Relaxed surfaces of Sr2Cu2ZnO2S2 (I4/mmm)

Miller indices refer to the conventional cell with roughly a = 4.0 Å, c = 17.6 Å. A slab's termination, or an adsorbate's site, needn't be the most stable one. Unless it was free, the lattice is the bulk crystal's, which may come from another functional.

A (103) slab (16 Cu, 16 O, 16 S, 16 Sr and 8 Zn atoms), relaxed in r2SCAN:
72
Lattice="3.9901 0 0 0 21.43 0 0 0 28.6385" pbc="T T F"
O 1.995 21.352 7.703
Zn 0 0.227 7.869
Sr 1.995 18.98 8.511
Sr 0 8.052 8.588
Cu 0 4.635 8.992
S 1.995 5.787 9.119
O 1.995 9.473 9.125
Cu 1.995 15.477 9.068
S 0 16.649 9.209
O 0 20.257 9.338
S 0 2.382 9.391
S 1.995 13.235 9.479
Sr 0 11.016 10.099
Cu 1.995 3.472 10.193
Sr 1.995 0.223 10.301
Cu 0 14.293 10.273
O 0 8.546 10.947
Zn 1.995 8.587 10.965
Zn 0 19.135 11.014
O 1.995 19.174 11.023
Cu 0 2.527 11.804
Sr 0 6.016 11.772
Cu 1.995 13.262 11.82
Sr 1.995 16.716 11.817
S 1.995 3.686 12.573
O 1.995 7.397 12.586
S 1.995 11.043 12.707
S 0 14.446 12.696
O 0 18.074 12.709
S 0 0.31 12.751
Cu 0 12.18 13.438
Cu 1.995 1.461 13.486
Sr 0 8.769 13.54
Sr 1.995 19.436 13.608
O 0 6.275 14.265
Zn 1.995 6.321 14.298
Zn 0 16.908 14.34
O 1.995 16.955 14.374
Sr 0 3.794 15.031
Sr 1.995 14.461 15.099
Cu 0 0.339 15.153
Cu 1.995 11.05 15.201
S 1.995 1.489 15.887
O 1.995 5.156 15.929
S 1.995 8.783 15.942
S 0 12.187 15.931
O 0 15.833 16.053
S 0 19.544 16.066
Sr 0 6.514 16.821
Cu 0 9.968 16.819
Cu 1.995 20.703 16.834
Sr 1.995 17.214 16.867
O 0 4.056 17.616
Zn 1.995 4.095 17.624
Zn 0 14.643 17.673
O 1.995 14.684 17.692
Sr 0 1.577 18.338
Cu 1.995 8.936 18.366
Cu 0 19.758 18.446
Sr 1.995 12.214 18.539
S 0 9.995 19.16
S 1.995 20.848 19.247
O 1.995 2.973 19.301
S 1.995 6.58 19.43
O 0 13.757 19.514
S 0 17.443 19.519
Cu 0 7.753 19.571
Cu 1.995 18.595 19.646
Sr 0 4.25 20.128
Sr 1.995 15.178 20.05
Zn 1.995 1.573 20.77
O 0 1.878 20.936

A (103) slab (8 Cu, 8 O, 8 S, 8 Sr and 4 Zn atoms), relaxed in r2SCAN with the first 14 atoms held:
36
Lattice="3.9901 0 0 -1.9951 10.715 0 0 0 27.8956" pbc="T T F"
Cu 0 2.571 11.837
Sr 0 6.018 11.752
S 1.995 3.696 12.594
S 0 0.332 12.734
O 1.995 7.372 12.664
Cu 1.995 1.457 13.492
Sr 0 8.726 13.576
O 0 6.257 14.319
Zn 1.995 6.257 14.319
Cu 0 0.343 15.147
Sr 0 3.789 15.062
S 1.995 1.467 15.904
O 1.995 5.143 15.974
S 1.995 8.819 16.044
O 0 10.697 7.705
Zn 0 0.29 7.865
Sr 0 8.31 8.489
Cu 0 4.736 8.989
S 1.995 5.899 9.152
O 1.995 9.578 9.316
S 0 2.459 9.402
Cu 1.995 3.549 10.165
Sr 1.995 0.286 10.284
O 0 8.487 10.988
Zn 1.995 8.484 11.007
Sr 0 6.532 16.83
Cu 0 9.986 16.858
O 0 4.02 17.639
Zn 1.995 3.984 17.634
Cu 1.995 9.013 18.418
Sr 0 1.548 18.48
S 0 10.095 19.212
O 1.995 3.069 19.455
S 1.995 6.699 19.483
Cu 0 7.864 19.6
Sr 0 4.479 20.014

A (105) slab (16 Cu, 16 O, 16 S, 16 Sr and 8 Zn atoms), relaxed in r2SCAN with the first 30 atoms held:
72
Lattice="7.9803 0 0 -1.9951 13.3603 0 0 0 26.0173" pbc="T T F"
S 0 2.054 11.333
S 3.99 2.054 11.333
Sr 0 12.957 11.573
Sr 3.99 12.957 11.573
O 0 10.381 11.682
Zn 1.995 10.381 11.682
O 3.99 10.381 11.682
Zn 5.985 10.381 11.682
Sr 0 7.805 11.79
Sr 3.99 7.805 11.79
S 1.995 5.348 12.03
S 5.985 5.348 12.03
Cu 1.995 2.956 12.345
Cu 5.985 2.956 12.345
O 1.995 8.891 13.009
O 5.985 8.891 13.009
Cu 0 1.466 13.672
Cu 3.99 1.466 13.672
S 1.995 12.435 13.987
S 5.985 12.435 13.987
Sr 0 9.977 14.228
Sr 3.99 9.977 14.228
O 0 7.402 14.336
Zn 1.995 7.402 14.336
O 3.99 7.402 14.336
Zn 5.985 7.402 14.336
Sr 0 4.826 14.444
Sr 3.99 4.826 14.444
S 1.995 2.368 14.685
S 5.985 2.368 14.685
O 0.003 1.609 7.892
S 3.993 4.887 8.634
S 0.001 4.998 8.69
Sr 1.862 2.575 8.788
Sr 6.118 2.563 8.783
Cu 4.023 7.176 8.814
Cu -0.029 7.259 8.834
Zn 0.006 0.073 8.901
O 2.17 0.057 9.017
O 5.811 0.052 9.016
Zn 1.995 13.357 9.128
S 2.012 8.33 9.243
Sr 0.011 10.718 9.183
Sr 3.98 10.722 9.181
S 5.97 8.377 9.257
Cu 2.016 5.785 9.626
Cu 5.968 5.704 9.661
O 5.988 11.893 10.102
O 1.993 11.727 10.287
Cu 3.973 4.423 10.938
Cu 0.005 4.414 10.971
Cu 1.99 0.009 15.047
Cu 6.003 0 15.079
O 5.987 6.056 15.731
O 1.993 5.89 15.916
Cu 5.964 11.998 16.391
Cu 2.012 12.078 16.357
Sr -0.011 7.065 16.835
Sr 4 7.061 16.837
S 2.01 9.405 16.76
S 5.968 9.453 16.774
Zn 5.985 4.426 16.89
O -0.175 4.366 17
O 4.164 4.371 17.002
Zn 1.99 4.35 17.116
Sr 0.133 1.847 17.229
Sr 3.857 1.86 17.235
Cu 0.029 10.524 17.183
Cu 3.957 10.607 17.203
S -0.001 12.785 17.328
S 3.987 12.896 17.383
O 1.992 2.814 18.125

A (116) slab (12 Cu, 12 O, 12 S, 12 Sr and 6 Zn atoms), relaxed in r2SCAN:
54
Lattice="5.6429 0 0 0 12.2733 0 0 0 27.6587" pbc="T T F"
O 4.637 1.133 7.805
Sr 5.387 3.218 8.017
S 2.583 4.031 8.53
Zn 5.55 12.049 8.573
S 2.757 7.839 8.742
Cu 3.903 5.84 9.204
Cu 1.476 5.975 9.169
O 1.324 11.246 9.43
Sr 2.897 0.834 9.54
Sr 5.576 8.954 9.544
O 4.231 11.094 9.726
Zn 2.756 10 10.3
Cu 1.834 3.836 10.724
S 5.539 5.98 10.71
S 0.066 2.168 10.847
Cu 4.389 4.007 11.149
O 1.435 9.347 11.601
O 4.264 9.208 11.748
Sr 2.802 7.136 11.774
Sr 0 11.419 11.753
Zn 5.633 8.321 12.722
S 2.855 0.277 12.804
Cu 1.423 2.176 12.806
S 2.806 4.153 12.812
Cu 4.318 2.127 12.922
O 1.345 7.464 13.762
Sr 2.829 9.625 13.755
Sr 0.007 5.192 13.904
O 4.166 7.353 13.897
Cu 1.496 0.417 14.737
S 5.627 10.665 14.847
Cu 4.244 0.368 14.853
S 0.033 2.267 14.855
Zn 2.812 6.497 14.937
Sr 2.821 3.399 15.906
O 1.442 5.61 15.911
Sr 5.624 7.681 15.885
O 4.256 5.47 16.058
Cu 1.567 10.81 16.509
S 2.888 0.376 16.812
S 2.718 8.838 16.949
Cu 4.655 10.981 16.935
Zn 5.578 4.817 17.358
O 1.41 3.724 17.933
Sr 0.075 1.71 18.119
Sr 2.755 5.863 18.115
O 4.146 3.571 18.228
Cu 4.298 8.842 18.49
Cu 1.082 8.977 18.455
S 5.578 6.979 18.917
Zn 2.728 2.768 19.085
S 5.404 10.787 19.129
Sr 2.565 11.6 19.642
O 1.816 1.411 19.854

A (107) slab (20 Cu, 20 O, 20 S, 20 Sr and 10 Zn atoms), relaxed in r2SCAN:
90
Lattice="7.9803 0 0 -1.9951 16.5537 0 0 0 26.1114" pbc="T T F"
O -0.002 1.738 7.816
S 1.989 11.642 8.428
S 5.988 11.688 8.4
Zn -0.002 0.058 8.537
Sr 0.013 13.917 8.463
Sr 3.975 13.916 8.46
O 5.797 0.049 8.711
O 2.18 0.058 8.725
Cu 1.984 9.516 8.69
Cu 5.996 9.561 8.669
Zn 1.993 16.503 8.836
Sr 1.858 2.515 8.879
Sr 6.112 2.507 8.874
S 3.99 4.759 9.16
S -0.017 4.907 9.253
O 5.984 14.946 9.458
Cu 4.013 6.963 9.637
Cu -0.008 7.127 9.658
O 1.994 14.723 9.744
S 2.031 8.024 10.243
S 5.954 8.06 10.218
Cu 5.952 5.314 10.409
Cu 2.008 5.38 10.356
Sr -0.01 10.66 10.66
Sr 3.999 10.657 10.651
Zn 5.984 13.071 10.722
Zn 1.995 13.085 10.784
O -0.08 13.259 10.904
O 4.067 13.254 10.897
Sr -0.022 15.773 11.188
Sr 4.009 15.769 11.185
S -0.009 1.609 11.386
S 3.997 1.586 11.354
Cu 3.947 3.94 11.38
Cu 0.013 3.951 11.411
O 1.993 11.566 12.038
O 5.986 11.503 12.05
Cu 2.014 2.368 12.471
Cu 5.956 2.409 12.47
S 2.005 4.759 12.662
S 5.977 4.783 12.689
Sr 0.025 7.151 12.774
Sr 3.967 7.161 12.778
O 0 9.821 13.056
Zn 1.996 9.838 13.057
O 3.99 9.821 13.056
Zn 5.984 9.804 13.054
Sr -0.025 12.491 13.337
Sr 4.013 12.481 13.333
S 2.003 14.859 13.423
S 5.975 14.883 13.45
Cu -0.019 0.721 13.641
Cu 4.02 0.68 13.641
O 1.994 8.14 14.061
O 5.988 8.076 14.074
S 2.004 1.48 14.726
Cu -0.013 15.692 14.7
Cu 4.033 15.702 14.732
S 5.979 1.503 14.758
Sr 0.022 3.87 14.923
Sr 3.971 3.874 14.927
O 0.08 6.383 15.208
O 3.913 6.389 15.214
Zn 5.986 6.557 15.327
Zn 1.996 6.571 15.389
Sr 0.01 8.982 15.452
Sr 3.981 8.985 15.46
Cu 2.028 14.328 15.703
Cu 5.973 14.262 15.756
S 2.026 11.582 15.893
S 5.95 11.618 15.868
O 5.986 4.919 16.367
Cu 0.008 12.515 16.453
Cu 3.968 12.679 16.475
O 1.996 4.696 16.653
S 0.017 14.736 16.858
S 3.99 14.883 16.951
Sr 0.137 0.573 17.233
Sr 3.863 0.582 17.237
Zn 5.987 3.139 17.275
O -0.185 3.03 17.386
O 4.178 3.04 17.4
Cu 1.984 10.081 17.443
Cu 5.996 10.126 17.422
Zn 1.997 3.031 17.574
Sr -0.013 5.725 17.648
Sr 4.006 5.727 17.651
S 1.992 7.954 17.712
S 5.991 8 17.683
O 1.997 1.35 18.295

A (102) slab (12 Cu, 12 O, 12 S, 12 Sr and 6 Zn atoms), relaxed in r2SCAN:
54
Lattice="3.9901 0 0 0 19.4843 0 0 0 25.8377" pbc="T T F"
Sr 0 6.421 7.873
S 1.995 12.005 7.969
O 1.995 7.969 8.156
O 1.995 17.81 8.372
Zn 0 18.119 8.476
S 1.995 4.321 8.787
Sr 0 9.592 8.821
Cu 0 12.655 8.791
Cu 0 3.16 8.87
Sr 1.995 15.56 9.461
S 0 1.008 9.637
O 0 7.333 10.096
Zn 1.995 7.35 10.124
O 0 16.927 10.127
Cu 1.995 2.186 10.256
Cu 1.995 11.995 10.281
S 0 13.562 10.917
Sr 1.995 18.48 10.879
Sr 0 4.968 11.4
S 1.995 10.07 11.48
O 1.995 6.477 11.929
Cu 0 11.391 11.915
Cu 0 1.548 11.994
Zn 0 16.071 11.968
O 1.995 16.206 12.023
S 1.995 2.844 12.547
Sr 0 7.983 12.621
Sr 1.995 13.889 13.217
S 0 19.029 13.29
Cu 1.995 0.84 13.844
O 0 5.666 13.815
Zn 1.995 5.802 13.87
Cu 1.995 10.481 13.923
O 0 15.395 13.909
S 0 11.802 14.357
Sr 1.995 16.904 14.437
S 1.995 8.311 14.921
Sr 0 3.392 14.958
Cu 0 0.202 15.581
Cu 0 9.877 15.556
O 1.995 4.945 15.71
Zn 0 14.523 15.714
O 1.995 14.539 15.742
S 1.995 1.38 16.2
Sr 0 6.312 16.377
Cu 1.995 9.217 17.047
Sr 1.995 12.28 17.017
Cu 1.995 18.713 16.968
S 0 17.551 17.051
Zn 1.995 3.753 17.362
O 0 4.062 17.465
O 0 13.903 17.682
S 0 9.868 17.869
Sr 1.995 15.451 17.965
